Relaxed structures from a DFT study of these cases:
- an O vacancy with 2 N in place of 2 O beside it near the interface of amorphous HfO2 on amorphous InGa3Zn2O8
- an O vacancy near the interface of amorphous HfO2 on amorphous InGa3Zn2O8

They can include metastable forms and reference structures, such as a clean host or a free molecule. Learned potentials proposed many of the starting structures, and made any amorphous part.

A periodic cell (Ga30Hf40In10N2O157Zn20, charge +1, net moment 1 μB), relaxed in r2SCAN:
259
Lattice="11 0 0 0 11 0 0 0 25.96" pbc="T T T"
Ga 0.875 4.793 0.23
O 0.639 1.292 0.359
Ga 1.831 9.303 0.556
O 4.523 5.705 0.733
O 4.302 10.969 0.664
O 0.627 7.938 0.772
O 3.492 8.44 0.917
Zn 4.761 1.871 0.995
O 10.273 5.778 0.967
In 9.685 2.461 1.087
O 7.672 9.947 1.327
Zn 7.27 0.842 1.74
O 1.844 5.492 1.697
O 7.188 5.863 1.692
Zn 7.089 7.96 1.797
In 9.77 9.835 1.82
O 1.012 10.322 1.91
Ga 1.384 1.291 2.102
Zn 5.723 4.576 2.082
Ga 4.522 9.772 2.117
O 3.142 2.027 2.17
O 6.202 2.618 2.154
O 0.567 3.048 2.34
Ga 0.5 6.751 2.283
O 9.076 7.791 2.3
O 9.322 0.871 2.45
Ga 8.876 5.6 2.547
In 3.472 6.793 2.451
O 8.859 3.714 2.595
Zn 2.642 3.845 2.682
O 5.268 8.087 2.878
O 5.759 0.068 3.015
O 1.684 7.849 3.176
O 4.249 4.927 3.361
O 3.322 10.185 3.461
O 10.552 5.796 3.578
Zn 4.042 1.03 3.706
Zn 7.479 2.899 3.68
Ga 1.482 9.672 3.708
Ga 0.161 4.072 3.862
O 1.14 0.774 4.009
O 10.272 9.681 3.981
O 8.086 6.136 4.254
In 10.041 0.83 4.484
O 1.893 4.343 4.522
In 9.047 7.988 4.469
Ga 6.713 10.68 4.523
O 7.099 8.922 4.735
O 3.546 6.99 4.821
Ga 5.476 7.871 4.755
O 7.96 1.068 4.896
O 10.282 2.969 5.032
O 6.52 3.716 5.104
Ga 3.47 5.131 5.093
O 3.663 2.037 5.25
Ga 7.259 5.291 5.628
O 1.613 9.386 5.572
In 1.855 1.279 5.946
O 5.877 6.469 5.873
O 5.858 0.302 6.03
Ga 2.776 8.105 6.074
Zn 4.987 3.014 6.17
O 9.79 7.909 6.405
O 4.56 8.789 6.356
O 10.767 0.367 6.518
Ga 7.44 1.265 6.744
Zn 10.994 9.375 6.653
Ga 10.441 3.417 6.811
O 3.673 4.687 6.912
Ga 4.675 10.48 7.132
O 8.235 5.235 7.212
O 10.927 5.152 7.171
O 1.111 2.711 7.278
O 2.947 0.09 7.362
O 9.025 2.373 7.466
O 6.288 2.493 7.509
Ga 9.623 6.459 7.488
Zn 5.52 7.346 7.527
Zn 1.787 5.314 7.56
O 2.086 7.336 7.582
O 8.227 10.869 7.788
Ga 9.872 0.74 8.166
O 7.131 7.87 8.441
O 0.365 9.777 8.63
In 7.665 3.696 8.716
O 5.57 10.656 8.74
Ga 2.128 10.335 8.844
Zn 1.922 2.463 8.935
Ga 7.346 9.634 8.922
Ga 4.241 4.764 8.967
Zn 5.43 1.677 9.121
O 3.864 2.903 9.141
O 4.492 6.777 9.056
O 9.954 7.092 9.225
O 6.059 4.828 9.422
Ga 2.707 7.401 9.392
O 2.419 5.455 9.546
O 3.392 9.204 9.545
O 10.428 1.26 9.781
O 9.373 4.135 9.827
O 2.158 0.695 10.042
O 7.209 2.094 10.019
Ga 10.594 8.743 10.007
In 6.425 6.806 10.225
O 8.875 9.573 10.221
Ga 9.672 5.822 10.518
O 1.222 7.862 10.583
O 6.381 9.171 10.626
Ga 4.719 10.063 10.649
O 1.41 3.156 10.671
Zn 0.567 0.329 11.107
O 4.943 0.971 11.091
In 10.385 2.917 11.168
In 3.201 2.099 11.357
Ga 1.919 4.897 11.351
O 8.108 6.165 11.384
O 0.019 5.221 11.588
Ga 6.513 1.995 11.66
O 3.632 4.124 11.65
Ga 7.791 9.722 11.727
O 0.001 9.621 11.924
O 5.392 6.522 12.023
O 7.353 0.454 12.437
O 4.356 9.439 12.352
Ga 1.026 8.026 12.483
O 10.683 1.379 12.581
Zn 7.82 4.695 12.596
Ga 4.988 4.839 12.597
O 2.064 6.341 12.755
O 2.443 0.936 12.92
N 6.347 3.439 12.896
Zn 5.635 8.147 13.094
O 7.552 8.644 13.148
O 1.23 3.702 13.283
O 10.485 7.304 13.35
Zn 10.239 10.61 13.418
O 9.386 4.282 13.597
Zn 3.171 10.241 13.552
Hf 0.161 5.388 13.757
Hf 1.188 1.961 14.137
O 1.949 8.587 14.06
Zn 8.892 7.812 14.269
Hf 7.011 0.633 14.424
N 4.385 5.1 14.437
Hf 3.119 6.866 14.634
O 8.754 10.604 14.721
O 4.967 7.74 14.89
O 5.25 1.67 14.999
O 0.4 10.937 15.086
O 10.492 2.362 15.241
Hf 5.732 3.66 15.171
O 1.655 5.611 15.242
O 5.979 10.282 15.404
O 7.955 2.045 15.461
O 7.246 4.873 15.542
O 3.099 10.439 15.462
O 10.178 5.638 15.618
O 2.395 2.403 15.66
Hf 9.141 3.909 15.713
O 8.053 7.825 15.989
Hf 9.69 0.772 16.097
Hf 1.409 9.432 16.173
Hf 6.188 8.527 16.438
Hf 4.498 0.412 16.473
O 2.643 7.625 16.557
O 10.96 7.939 16.665
Hf 0.719 6.046 16.994
O 0.123 3.843 17.124
O 5.426 3.783 17.14
O 10.183 10.257 17.445
Hf 1.949 2.97 17.453
O 8.503 4.161 17.632
O 5.478 7 17.575
O 6.054 1.016 17.706
Hf 9.159 8.348 17.724
O 4.824 9.609 17.698
Hf 6.853 5.405 17.805
O 9.459 1.7 17.9
O 7.458 9.485 17.933
O 2.177 10.011 17.883
O 3.562 1.681 17.961
O 2.299 4.9 17.996
Hf 3.617 7.982 18.406
O 1.026 1.536 18.564
O 8.24 6.712 18.607
Hf 5.355 2.657 18.88
Hf 10.062 3.512 18.875
O 10.772 5.663 18.855
O 1.662 7.482 19.029
Hf 10.206 0.308 19.215
Hf 6.568 10.853 19.313
Hf 2.719 0.323 19.423
O 6.164 4.593 19.475
O 10.132 8.336 19.534
O 3.848 6.378 19.692
O 7.013 1.96 19.867
Hf 1.788 5.579 19.922
O 4.707 0.815 20.043
O 3.363 9.335 20.07
O 8.481 10.689 20.118
O 0.839 3.761 20.175
O 8.875 4.414 20.221
O 0.842 10.64 20.234
O 4.209 3.34 20.438
Hf 9.462 6.388 20.401
O 9.935 1.97 20.451
Hf 0.93 8.65 20.58
O 6.213 9.671 20.988
O 2.389 1.522 21.132
Hf 4.735 5.237 21.197
Hf 7.63 3.213 21.323
O 0.394 6.669 21.275
O 8.084 7.598 21.293
Hf 0.592 2.248 21.536
O 2.653 5.492 21.75
Hf 8.185 9.533 21.837
Hf 4.411 8.96 21.879
Hf 4.23 1.933 22.036
O 6.63 4.83 22.01
O 5.32 7.101 22.02
O 10.318 9.37 21.962
O 2.315 8.329 22.136
O 9.134 5.599 22.408
O 6.233 2.081 22.517
O 4.22 10.884 22.525
O 4.245 3.912 22.913
Hf 7.269 6.6 22.931
O 8.698 2.774 22.974
O 0.475 3.454 23.103
Hf 1.648 6.665 23.102
O 0.461 0.885 23.222
O 7.289 8.617 23.509
O 8.731 10.691 23.504
Hf 10.721 10.094 23.774
Hf 9.645 4.364 23.908
O 3.18 1.655 24.024
O 0.343 8.128 23.968
O 4.31 8.86 24.018
Hf 7.108 2.145 24.423
O 3.14 6.309 24.398
O 0.332 5.728 24.534
O 5.829 5.904 24.472
Hf 3.933 10.797 24.565
O 6.082 0.242 24.662
Hf 1.274 2.151 24.661
O 8.554 6.407 24.684
Hf 4.156 4.435 24.799
O 1.924 10.219 24.939
O 8.061 3.836 25.143
Hf 7.523 9.924 25.159
O 5.431 2.95 25.403
Hf 10.211 7.305 25.418
Hf 4.68 7.403 25.368
O 10.689 3.447 25.522
O 2.344 3.78 25.487
O 9.641 9.361 25.54
Zn 7.228 5.426 25.813
O 8.202 1.203 25.885
O 6.341 8.329 25.945

A periodic cell (Ga30Hf40In10N2O157Zn20, charge +4, net moment 2 μB), relaxed in r2SCAN:
259
Lattice="11 0 0 0 11 0 0 0 25.96" pbc="T T T"
Ga 0.906 4.864 0.195
O 0.652 1.393 0.433
Ga 1.873 9.331 0.52
O 4.456 10.933 0.637
O 4.585 5.703 0.735
O 0.644 7.987 0.761
Zn 4.891 1.842 0.939
O 3.514 8.437 0.877
In 9.67 2.414 0.993
O 10.323 5.811 0.958
O 7.734 9.91 1.346
O 1.906 5.569 1.647
O 7.278 5.823 1.733
Zn 7.197 7.918 1.748
Zn 7.324 0.79 1.797
In 9.83 9.808 1.842
O 1.059 10.341 1.88
Ga 1.47 1.314 2.13
O 3.266 1.959 2.09
Zn 5.777 4.556 2.054
Ga 4.621 9.757 2.082
O 6.271 2.606 2.158
Zn 2.784 3.846 2.311
Ga 0.54 6.795 2.261
O 9.16 7.762 2.336
O 9.387 0.857 2.447
In 3.518 6.808 2.411
O 0.906 3.15 2.521
O 8.982 3.649 2.538
Ga 8.997 5.523 2.547
O 5.378 8.076 2.759
O 5.864 0.033 3.085
O 1.732 7.851 3.201
O 4.21 4.806 3.321
O 3.403 10.143 3.416
Zn 4.133 1.006 3.648
Zn 7.6 2.888 3.628
O 10.682 5.784 3.568
Ga 1.541 9.684 3.647
O 1.213 0.739 3.991
Ga 0.418 4.146 3.995
O 10.363 9.634 4.026
O 8.297 5.979 4.336
In 10.129 0.84 4.458
In 9.165 7.889 4.489
Ga 5.618 7.82 4.589
Ga 6.822 10.64 4.594
O 3.741 7.007 4.687
O 7.214 8.862 4.745
O 8.088 0.998 4.976
O 10.413 2.994 5.036
O 1.873 4.785 5.079
Ga 3.734 5.129 5.106
O 6.737 3.544 5.174
O 3.737 1.891 5.255
O 1.748 9.47 5.544
Ga 7.385 5.16 5.673
O 5.991 6.364 5.651
Ga 2.973 8.19 5.874
In 1.979 1.023 5.955
O 6.007 0.267 6.142
Zn 5.144 2.813 6.132
O 4.736 8.778 6.286
O 9.929 7.745 6.446
O 10.798 0.301 6.488
Zn 0.049 9.311 6.524
Zn 1.435 5.628 6.747
Ga 7.577 1.25 6.806
Ga 10.592 3.293 6.829
O 4.156 4.452 6.786
O 1.218 2.515 7.24
Zn 6.047 7.451 7.201
Ga 4.832 10.396 7.2
O 2.29 7.246 7.329
O 10.779 5.027 7.407
O 3.095 10.929 7.437
O 8.039 5.308 7.471
O 6.405 2.429 7.632
O 9.136 2.397 7.592
Ga 9.544 6.432 7.672
O 8.315 10.883 7.926
Ga 9.998 0.703 8.148
O 7.376 7.999 8.413
O 4.892 6.593 8.511
O 0.487 9.639 8.49
Ga 4.365 4.599 8.666
Zn 2.127 2.321 8.843
In 7.71 3.583 8.899
Ga 2.223 10.159 8.887
O 5.619 10.502 8.909
Ga 3.216 7.199 8.959
Zn 5.519 1.535 9.198
O 4.01 2.793 9.183
Ga 7.454 9.708 9.157
O 10.238 7.03 9.35
O 2.817 5.512 9.591
O 3.414 8.917 9.596
O 10.57 1.184 9.772
O 5.98 4.61 9.789
Ga 10.519 8.822 9.825
O 2.303 0.565 10.011
In 6.448 6.822 9.976
O 7.25 1.89 10.178
O 8.895 9.496 10.375
O 1.602 3.112 10.544
O 8.969 4.258 10.484
Ga 4.79 9.874 10.754
Ga 9.806 6.057 10.902
O 6.454 8.975 10.863
In 10.58 2.936 10.991
Zn 0.716 0.232 11.174
Ga 2.15 4.894 11.247
O 8.108 6.723 11.242
O 4.925 0.764 11.277
O 0.64 9.254 11.251
In 3.216 1.994 11.389
O 0.236 4.986 11.413
O 5.162 6.434 11.601
Ga 5.269 4.627 11.658
Ga 6.464 1.801 11.809
O 3.614 3.949 11.966
Ga 8.117 8.503 12.002
Zn 8.007 4.241 12.283
O 10.577 1.381 12.44
O 4.146 9.159 12.383
Zn 9.101 0.265 12.603
O 10.287 6.951 12.642
N 6.314 3.478 12.727
O 2.104 6.218 12.727
O 2.154 0.808 12.782
Zn 5.502 7.873 12.817
O 7.242 0.547 12.936
Ga 0.007 8.623 12.877
O 9.393 9.466 13.034
Zn 3.107 10.269 13.406
O 1.097 3.51 13.485
O 9.419 4.265 13.483
Hf 0.223 5.29 13.58
O 7.223 7.982 13.559
Hf 0.934 1.707 14.185
O 1.294 8.576 14.191
Hf 2.637 7.122 14.423
N 4.689 5.512 14.472
O 4.768 6.768 14.559
Zn 8.255 6.815 14.694
Hf 6.645 0.628 14.84
O 4.923 1.809 14.95
Hf 5.904 3.661 15.015
O 10.139 2.179 15.145
O 1.58 5.699 15.18
O 2.829 10.428 15.233
O 0.201 10.889 15.169
O 7.513 2.44 15.299
O 7.315 5.118 15.316
O 10.047 5.78 15.378
O 5.374 10.205 15.517
Hf 9.108 3.908 15.607
O 8.078 10.556 15.636
O 2.226 2.03 15.776
Hf 9.619 0.58 16.247
Hf 1.261 9.541 16.294
Hf 3.917 0.662 16.41
O 7.87 7.617 16.427
O 2.649 7.867 16.462
O 10.876 7.947 16.708
Hf 6.327 8.932 16.781
O 10.965 3.904 16.909
O 5.495 3.952 16.941
Hf 0.535 6.04 16.934
O 5.389 7.191 17.343
Hf 1.792 3.023 17.449
O 5.749 1.024 17.544
O 8.452 4.281 17.505
O 10.429 10.261 17.604
Hf 6.872 5.669 17.665
O 2.47 10.493 17.675
O 9.323 1.681 17.916
O 2.139 4.983 17.898
Hf 9.207 8.35 17.881
O 3.452 2.004 18.08
O 7.651 9.684 18.11
O 5.075 9.545 18.284
Hf 3.651 8.027 18.368
O 0.834 1.758 18.612
Hf 5.342 2.855 18.723
Hf 9.965 3.573 18.817
O 10.674 5.745 18.771
O 8.187 6.787 18.79
O 1.641 7.633 18.986
Hf 10.086 0.392 19.35
O 6.044 4.838 19.276
Hf 6.414 10.965 19.375
Hf 2.7 0.465 19.508
O 3.821 6.457 19.597
O 10.123 8.387 19.646
O 6.943 2.092 19.723
Hf 1.753 5.703 19.869
O 4.652 0.896 20.076
O 8.803 4.461 20.146
O 3.174 9.454 20.098
O 0.733 3.918 20.15
O 0.822 10.744 20.183
O 8.38 10.86 20.261
O 4.31 3.411 20.402
O 9.848 2.105 20.489
Hf 9.445 6.417 20.464
Hf 0.98 8.752 20.622
Hf 4.774 5.311 21.103
O 6.182 9.761 21.052
O 2.356 1.714 21.151
O 0.423 6.728 21.245
Hf 7.664 3.197 21.304
O 8.107 7.653 21.349
Hf 0.556 2.416 21.549
O 2.675 5.551 21.661
O 6.664 4.86 21.902
Hf 4.378 9.02 21.879
Hf 8.16 9.594 21.881
Hf 4.252 2.025 22.016
O 5.325 7.153 21.997
O 10.339 9.492 21.961
O 2.328 8.357 22.169
O 9.144 5.594 22.394
O 6.269 2.1 22.471
O 4.152 10.951 22.504
O 4.276 3.979 22.866
Hf 7.268 6.619 22.928
O 8.721 2.819 22.987
O 0.533 3.558 23.136
Hf 1.671 6.671 23.079
O 0.45 0.984 23.232
O 7.322 8.627 23.549
O 8.733 10.747 23.533
Hf 10.732 10.164 23.776
Hf 9.65 4.412 23.949
O 0.363 8.178 23.946
O 4.339 8.908 24.001
O 3.232 1.743 24.054
Hf 7.156 2.133 24.396
O 3.174 6.315 24.37
O 0.357 5.781 24.523
O 5.867 5.899 24.464
Hf 3.978 10.857 24.544
O 6.114 0.265 24.595
Hf 1.317 2.183 24.683
O 8.594 6.372 24.678
Hf 4.198 4.44 24.763
O 1.952 10.327 24.948
O 8.119 3.799 25.208
Hf 7.542 9.943 25.181
Hf 4.707 7.426 25.336
O 5.494 2.967 25.366
Hf 10.235 7.355 25.394
O 10.737 3.489 25.528
O 2.391 3.817 25.539
O 9.659 9.389 25.533
Zn 7.258 5.412 25.828
O 8.194 1.163 25.895
O 6.371 8.324 25.941

A periodic cell (Ga30Hf40In10N2O157Zn20, charge +2), relaxed in r2SCAN:
259
Lattice="11 0 0 0 11 0 0 0 25.96" pbc="T T T"
Ga 0.864 4.8 0.234
O 0.614 1.283 0.333
Ga 1.823 9.289 0.527
O 4.519 5.697 0.727
O 4.325 10.958 0.661
O 0.63 7.918 0.762
O 3.479 8.426 0.902
Zn 4.765 1.87 0.961
O 10.262 5.776 0.971
In 9.675 2.433 1.05
O 7.662 9.928 1.345
O 1.835 5.481 1.709
O 7.183 5.839 1.697
Zn 7.25 0.817 1.755
Zn 7.088 7.928 1.776
In 9.765 9.821 1.812
O 0.999 10.309 1.877
Ga 1.375 1.282 2.072
O 3.137 2.019 2.131
Zn 5.714 4.56 2.091
Ga 4.535 9.739 2.088
O 6.183 2.593 2.163
O 0.568 3.029 2.321
Ga 0.486 6.74 2.283
O 9.07 7.771 2.29
O 9.309 0.856 2.442
In 3.454 6.771 2.434
Ga 8.883 5.567 2.527
O 8.869 3.687 2.558
Zn 2.648 3.827 2.686
O 5.257 8.046 2.851
O 5.767 0.029 3.045
O 1.668 7.832 3.189
O 4.25 4.921 3.384
O 3.321 10.152 3.412
Zn 4.024 0.995 3.626
Zn 7.527 2.853 3.634
O 10.551 5.767 3.576
Ga 1.486 9.658 3.664
Ga 0.173 4.045 3.845
O 1.15 0.742 3.978
O 10.291 9.639 3.978
O 8.102 6.076 4.261
In 10.055 0.801 4.449
In 9.037 7.949 4.439
O 1.898 4.312 4.517
Ga 6.713 10.627 4.552
Ga 5.46 7.803 4.705
O 7.083 8.857 4.747
O 3.516 6.985 4.849
O 7.99 0.982 4.941
O 10.257 2.932 4.989
O 6.57 3.614 5.08
Ga 3.462 5.107 5.122
O 3.654 1.931 5.225
Ga 7.257 5.209 5.609
O 1.691 9.486 5.566
O 5.834 6.354 5.791
In 1.907 1.028 5.951
Zn 5.159 2.655 6.01
O 5.905 0.253 6.096
Ga 2.793 8.137 6.093
O 9.871 7.816 6.34
O 4.587 8.778 6.34
O 10.734 0.306 6.476
Zn 0.005 9.341 6.554
Ga 7.543 1.167 6.802
Ga 10.549 3.265 6.757
O 3.521 4.748 6.96
O 10.963 5.005 7.167
O 8.223 5.164 7.213
Ga 4.766 10.406 7.229
O 1.131 2.464 7.275
Ga 9.657 6.327 7.35
Zn 5.595 7.355 7.39
O 3.06 0.048 7.475
O 9.101 2.34 7.535
O 6.338 2.389 7.518
Zn 1.752 5.446 7.599
O 2.047 7.453 7.636
O 8.321 10.81 7.872
Ga 9.989 0.678 8.199
O 7.184 7.865 8.322
O 0.446 9.807 8.534
In 7.686 3.594 8.73
Ga 4.239 4.735 8.791
O 5.66 10.578 8.844
Zn 1.969 2.416 8.93
O 4.507 6.756 8.864
Ga 2.213 10.312 8.95
Ga 7.438 9.579 8.986
O 10.176 6.871 9.061
Zn 5.438 1.653 9.179
O 3.88 2.893 9.188
O 6.053 4.77 9.293
Ga 2.801 7.429 9.42
O 2.46 5.54 9.597
Ga 10.718 8.575 9.7
O 3.479 9.18 9.67
O 10.394 1.223 9.856
In 6.373 6.739 9.986
O 2.088 0.668 10.128
O 7.184 2.026 10.054
O 9.043 9.23 10.128
O 8.949 4.164 10.357
Ga 9.729 5.845 10.501
O 1.428 3.179 10.633
O 1.196 8.013 10.668
O 6.573 9.017 10.673
Ga 4.93 10.014 10.736
Zn 0.494 0.225 11.22
O 4.961 0.936 11.165
In 10.433 2.912 11.196
O 8.209 6.594 11.241
Ga 1.958 4.918 11.335
In 3.199 2.079 11.395
O 0.053 5.173 11.53
Ga 8.202 8.486 11.601
Ga 6.54 1.995 11.736
O 3.563 4.09 11.834
O 5.388 6.572 11.773
O 10.706 9.737 12.18
Zn 7.92 4.597 12.351
O 4.497 9.394 12.419
Ga 5.006 4.956 12.504
O 10.564 1.41 12.625
Ga 0.778 8.206 12.554
O 7.409 0.673 12.736
N 6.324 3.594 12.783
O 1.979 6.329 12.771
O 2.349 0.881 12.897
Zn 5.755 8.057 13.024
Zn 9.337 10.919 13.055
O 10.357 7.217 13.244
O 7.676 8.52 13.311
O 1.147 3.608 13.359
Zn 3.172 10.21 13.44
O 9.366 4.348 13.544
Hf 0.172 5.353 13.712
O 1.871 8.604 14.049
Hf 1.061 1.825 14.14
N 4.652 5.529 14.36
Zn 8.933 7.516 14.51
Hf 6.845 0.752 14.63
Hf 2.976 6.848 14.58
O 5.046 7.002 14.574
O 5.072 1.839 14.93
O 8.604 10.788 14.986
Hf 5.9 3.825 15.103
O 10.342 2.317 15.241
O 0.485 10.973 15.217
O 7.6 2.493 15.306
O 1.646 5.551 15.263
O 3.177 10.371 15.335
O 5.772 10.28 15.508
O 7.313 5.129 15.585
O 10.133 5.734 15.553
O 2.385 2.104 15.746
Hf 9.1 3.952 15.698
O 8.078 7.892 16.146
Hf 9.852 0.654 16.21
Hf 1.513 9.494 16.187
Hf 4.122 0.766 16.369
O 2.772 7.728 16.515
O 0.023 7.966 16.643
Hf 6.357 8.812 16.733
Hf 0.656 6.04 16.987
O 0.031 3.896 17.052
O 5.456 3.883 17.054
Hf 1.848 3.006 17.441
O 5.495 7.09 17.445
O 5.792 1.029 17.631
O 8.482 4.184 17.626
O 10.428 10.24 17.584
Hf 6.876 5.531 17.748
O 2.486 10.362 17.713
Hf 9.304 8.388 17.774
O 9.377 1.653 17.925
O 7.691 9.724 17.939
O 2.232 4.933 17.975
O 3.481 1.945 18.093
O 5.123 9.496 18.258
Hf 3.711 7.972 18.422
O 0.913 1.674 18.586
O 8.248 6.803 18.634
Hf 5.336 2.788 18.818
O 10.737 5.727 18.823
Hf 10.012 3.525 18.861
O 1.685 7.564 18.999
Hf 10.103 0.327 19.325
Hf 6.431 10.909 19.339
O 6.118 4.715 19.409
Hf 2.705 0.424 19.467
O 10.154 8.379 19.601
O 3.862 6.405 19.66
O 6.965 2.025 19.784
Hf 1.77 5.642 19.909
O 4.662 0.867 20.086
O 3.211 9.393 20.113
O 0.774 3.854 20.179
O 8.851 4.452 20.205
O 0.839 10.697 20.186
O 8.387 10.766 20.206
Hf 9.458 6.428 20.425
O 9.874 2.034 20.486
O 4.256 3.387 20.451
Hf 0.999 8.713 20.604
O 6.178 9.731 21.05
O 2.358 1.64 21.157
Hf 4.757 5.268 21.187
Hf 7.634 3.207 21.304
O 0.412 6.711 21.255
O 8.078 7.637 21.306
Hf 0.56 2.344 21.549
O 2.66 5.534 21.719
Hf 4.378 8.996 21.889
Hf 8.155 9.571 21.869
Hf 4.227 1.981 22.04
O 6.65 4.842 21.983
O 5.32 7.135 22.015
O 10.323 9.463 21.957
O 2.306 8.345 22.192
O 9.15 5.635 22.406
O 6.243 2.087 22.494
O 4.157 10.919 22.524
O 4.25 3.947 22.909
Hf 7.268 6.617 22.93
O 8.695 2.807 22.974
O 0.484 3.523 23.116
Hf 1.626 6.663 23.103
O 0.444 0.936 23.212
O 7.31 8.615 23.548
O 8.716 10.723 23.534
Hf 10.714 10.132 23.779
Hf 9.624 4.398 23.93
O 0.3 8.14 23.95
O 4.323 8.883 24.012
O 3.186 1.691 24.053
Hf 7.114 2.139 24.41
O 3.13 6.316 24.39
O 5.827 5.909 24.466
O 6.071 0.251 24.64
O 0.324 5.749 24.55
Hf 3.926 10.82 24.561
Hf 1.27 2.175 24.656
O 8.551 6.369 24.691
Hf 4.148 4.438 24.804
O 1.918 10.224 24.923
O 8.065 3.811 25.173
Hf 7.51 9.939 25.178
Hf 4.671 7.408 25.349
O 5.44 2.958 25.39
Hf 10.194 7.322 25.416
O 10.685 3.455 25.514
O 2.335 3.799 25.494
O 9.632 9.371 25.554
Zn 7.203 5.4 25.813
O 8.175 1.178 25.892
O 6.318 8.339 25.956
